Relaxed surfaces of AlCrF6 (R-3)

Miller indices refer to the conventional cell with roughly a = 4.9 Å, c = 12.8 Å. A slab's termination, or an adsorbate's site, needn't be the most stable one. Unless it was free, the lattice is the bulk crystal's, which may come from another functional.

A (01-12) slab (3 Al, 3 Cr and 18 F atoms, net moment 9 μB), relaxed in r2SCAN:
24
Lattice="4.9095 0 0 0 5.1429 0 0 0 25.0304" pbc="T T F"
F 1.973 2.941 7.135
F 4.019 1.896 8.492
F 3.571 4.603 8.461
Cr 2.473 3.032 8.821
Al 4.858 0.477 9.093
F 1.421 1.441 9.23
F 0.961 4.186 9.219
F 4.286 0.569 10.729
F 2.965 3.138 10.785
F 0.996 2.251 12.112
F 1.516 4.756 12.097
Cr 0 0.684 12.515
Al 2.455 3.256 12.515
F 3.394 1.756 12.933
F 3.914 4.261 12.918
F 1.945 3.373 14.246
F 0.623 0.8 14.302
F 3.949 2.326 15.811
F 3.488 5.071 15.8
Al 0.052 0.892 15.937
Cr 2.437 3.48 16.21
F 0.89 4.616 16.538
F 1.338 1.909 16.569
F 2.937 3.571 17.895

A (01-12) slab with CO added as an adsorbate (3 Al, 1 C, 3 Cr, 18 F and 1 O atoms, net moment 9 μB), relaxed in r2SCAN with the first 17 atoms held:
26
Lattice="4.9095 0 0 0 5.1429 0 0 0 25.0304" pbc="T T F"
F 1.973 2.941 5.885
F 4.019 1.896 7.242
F 3.571 4.603 7.211
Cr 2.473 3.032 7.571
Al 4.858 0.477 7.843
F 1.421 1.441 7.98
F 0.961 4.186 7.969
F 4.286 0.569 9.479
F 2.965 3.138 9.535
F 1.516 4.756 10.847
F 0.996 2.251 10.862
Cr 0 0.684 11.265
Al 2.455 3.256 11.265
F 3.394 1.756 11.683
F 3.914 4.261 11.668
F 1.945 3.373 12.996
F 0.623 0.8 13.052
F 4.031 2.394 14.437
F 3.513 5.088 14.43
Al 0.068 0.917 14.735
Cr 2.511 3.499 14.868
F 0.959 4.601 15.243
F 1.457 1.917 15.261
F 3.069 3.6 16.576
C 4.334 1.017 16.878
O 4.102 1.047 17.972

A (01-12) slab with CO added as an adsorbate (3 Al, 1 C, 3 Cr, 18 F and 1 O atoms, net moment 9 μB), relaxed in r2SCAN with the first 17 atoms held:
26
Lattice="4.9095 0 0 0 5.1429 0 0 0 25.0304" pbc="T T F"
F 1.973 2.941 5.885
F 4.019 1.896 7.242
F 3.571 4.603 7.211
Cr 2.473 3.032 7.571
Al 4.858 0.477 7.843
F 1.421 1.441 7.98
F 0.961 4.186 7.969
F 4.286 0.569 9.479
F 2.965 3.138 9.535
F 1.516 4.756 10.847
F 0.996 2.251 10.862
Cr 0 0.684 11.265
Al 2.455 3.256 11.265
F 3.394 1.756 11.683
F 3.914 4.261 11.668
F 1.945 3.373 12.996
F 0.623 0.8 13.052
F 4.012 2.372 14.495
F 3.506 5.081 14.482
Al 0.068 0.904 14.721
Cr 2.483 3.488 14.899
F 0.932 4.594 15.243
F 1.431 1.901 15.265
F 2.967 3.588 16.617
O 4.351 1.01 16.81
C 3.844 1.042 17.822
